Relaxed crystal structures

Fe5CoAl6 (P2/m), relaxed in r2SCAN:
{"group": "P2/m", "cell": {"a": 4.064, "b": 5.988, "c": 6.257, "beta": 103.54}, "sites": [["Fe", "1a", 0, 0, 0], ["Fe", "2m", 0.3486, 0, 0.6621], ["Fe", "2n", 0.3535, 0.5, 0.6524], ["Co", "1b", 0, 0.5, 0], ["Al", "2j", 0.5, 0.2604, 0], ["Al", "4o", 0.146, 0.253, 0.3243]]}

Fe5CoGa6 (P2/m), relaxed in r2SCAN:
{"group": "P2/m", "cell": {"a": 4.549, "b": 5.237, "c": 6.43, "beta": 89.9}, "sites": [["Fe", "1a", 0, 0, 0], ["Fe", "2m", 0.3388, 0, 0.6639], ["Fe", "2n", 0.3372, 0.5, 0.6644], ["Co", "1b", 0, 0.5, 0], ["Ga", "2j", 0.5, 0.2518, 0], ["Ga", "4o", 0.1611, 0.2508, 0.3302]]}

Fe5RhGa6 (Cmmm), relaxed in r2SCAN:
{"group": "Cmmm", "cell": {"a": 3.763, "b": 11.148, "c": 7.521}, "sites": [["Fe", "2a", 0, 0, 0], ["Fe", "4i", 0, 0.3355, 0], ["Fe", "4j", 0, 0.3244, 0.5], ["Rh", "2d", 0, 0, 0.5], ["Ga", "4l", 0, 0.5, 0.2539], ["Ga", "8n", 0, 0.1663, 0.247]]}

CoRu5Al6 (Cmmm), relaxed in r2SCAN:
{"group": "Cmmm", "cell": {"a": 4.185, "b": 12.555, "c": 5.938}, "sites": [["Co", "2a", 0, 0, 0], ["Ru", "2d", 0, 0, 0.5], ["Ru", "4i", 0, 0.3354, 0], ["Ru", "4j", 0, 0.3341, 0.5], ["Al", "4l", 0, 0.5, 0.2452], ["Al", "8n", 0, 0.1657, 0.2468]]}

Fe5RhAl6 (P2/m), relaxed in r2SCAN:
{"group": "P2/m", "cell": {"a": 4.108, "b": 5.935, "c": 6.396, "beta": 103.44}, "sites": [["Fe", "1a", 0, 0, 0], ["Fe", "2m", 0.3657, 0, 0.6507], ["Fe", "2n", 0.3657, 0.5, 0.6503], ["Rh", "1b", 0, 0.5, 0], ["Al", "2j", 0.5, 0.2419, 0], ["Al", "4o", 0.1285, 0.2455, 0.3227]]}

Fe5CoGa6 (Cmmm), relaxed in r2SCAN:
{"group": "Cmmm", "cell": {"a": 3.709, "b": 11.048, "c": 7.475}, "sites": [["Fe", "2a", 0, 0, 0], ["Fe", "4i", 0, 0.3339, 0], ["Fe", "4j", 0, 0.3333, 0.5], ["Co", "2d", 0, 0, 0.5], ["Ga", "4l", 0, 0.5, 0.2549], ["Ga", "8n", 0, 0.1655, 0.2525]]}

Fe5NiGa6 (Cmmm), relaxed in r2SCAN:
{"group": "Cmmm", "cell": {"a": 3.729, "b": 11.05, "c": 7.442}, "sites": [["Fe", "2a", 0, 0, 0], ["Fe", "4i", 0, 0.3345, 0], ["Fe", "4j", 0, 0.3275, 0.5], ["Ni", "2d", 0, 0, 0.5], ["Ga", "4l", 0, 0.5, 0.2594], ["Ga", "8n", 0, 0.1644, 0.2519]]}
